Relaxed crystal structures

YZrCo6 (R3m), relaxed in r2SCAN:
{"group": "R3m", "cell": {"a": 4.888, "c": 48.518}, "sites": [["Y", "3a", 0, 0, 0], ["Y", "3a", 0, 0, 0.1414], ["Y", "3a", 0, 0, 0.5009], ["Zr", "3a", 0, 0, 0.0704], ["Zr", "3a", 0, 0, 0.5718], ["Zr", "3a", 0, 0, 0.6402], ["Co", "3a", 0, 0, 0.2367], ["Co", "3a", 0, 0, 0.3209], ["Co", "3a", 0, 0, 0.4052], ["Co", "3a", 0, 0, 0.7353], ["Co", "3a", 0, 0, 0.8211], ["Co", "3a", 0, 0, 0.9068], ["Co", "9b", 0.1627, 0.8373, 0.8649], ["Co", "9b", 0.1638, 0.8362, 0.3631], ["Co", "9b", 0.1705, 0.8295, 0.4439], ["Co", "9b", 0.1703, 0.8297, 0.9456]]}

Y2NbCo2 (Immm), relaxed in r2SCAN:
{"group": "Immm", "cell": {"a": 3.91, "b": 5.41, "c": 9.203}, "sites": [["Y", "4i", 0, 0, 0.2963], ["Nb", "2b", 0, 0.5, 0.5], ["Co", "4g", 0, 0.2822, 0]]}

YZrCo7 (R-3m), relaxed in r2SCAN:
{"group": "R-3m", "cell": {"a": 4.923, "c": 35.429}, "sites": [["Zr", "6c", 0, 0, 0.3502], ["Y", "6c", 0, 0, 0.4465], ["Co", "3a", 0, 0, 0], ["Co", "6c", 0, 0, 0.112], ["Co", "6c", 0, 0, 0.2233], ["Co", "9d", 0.5, 0, 0.5], ["Co", "18h", 0.1657, 0.8343, 0.9447]]}

Y2Co2Cu (Immm), relaxed in r2SCAN:
{"group": "Immm", "cell": {"a": 4.381, "b": 4.801, "c": 8.573}, "sites": [["Y", "4i", 0, 0, 0.3078], ["Co", "4g", 0, 0.2546, 0], ["Cu", "2b", 0, 0.5, 0.5]]}

Y3VCo8 (R3m), relaxed in r2SCAN:
{"group": "R3m", "cell": {"a": 5.123, "c": 23.7}, "sites": [["Y", "3a", 0, 0, 0], ["Y", "3a", 0, 0, 0.1416], ["Y", "3a", 0, 0, 0.2838], ["V", "3a", 0, 0, 0.469], ["Co", "3a", 0, 0, 0.6376], ["Co", "3a", 0, 0, 0.8119], ["Co", "9b", 0.1652, 0.8348, 0.5557], ["Co", "9b", 0.1747, 0.8253, 0.3924]]}

Y3VCo8 (R-3m), relaxed in r2SCAN:
{"group": "R-3m", "cell": {"a": 5.142, "c": 23.443}, "sites": [["Y", "3a", 0, 0, 0], ["Y", "6c", 0, 0, 0.142], ["V", "3b", 0, 0, 0.5], ["Co", "6c", 0, 0, 0.3324], ["Co", "18h", 0.4997, 0.5003, 0.0807]]}

YZrCo6 (R3m), relaxed in r2SCAN:
{"group": "R3m", "cell": {"a": 4.931, "c": 47.736}, "sites": [["Y", "3a", 0, 0, 0], ["Y", "3a", 0, 0, 0.0716], ["Y", "3a", 0, 0, 0.5702], ["Zr", "3a", 0, 0, 0.1419], ["Zr", "3a", 0, 0, 0.5], ["Zr", "3a", 0, 0, 0.6405], ["Co", "3a", 0, 0, 0.2352], ["Co", "3a", 0, 0, 0.3208], ["Co", "3a", 0, 0, 0.4065], ["Co", "3a", 0, 0, 0.7364], ["Co", "3a", 0, 0, 0.821], ["Co", "3a", 0, 0, 0.9055], ["Co", "9b", 0.1648, 0.8352, 0.862], ["Co", "9b", 0.1638, 0.8362, 0.3634], ["Co", "9b", 0.1685, 0.8315, 0.4466], ["Co", "9b", 0.1702, 0.8298, 0.9451]]}
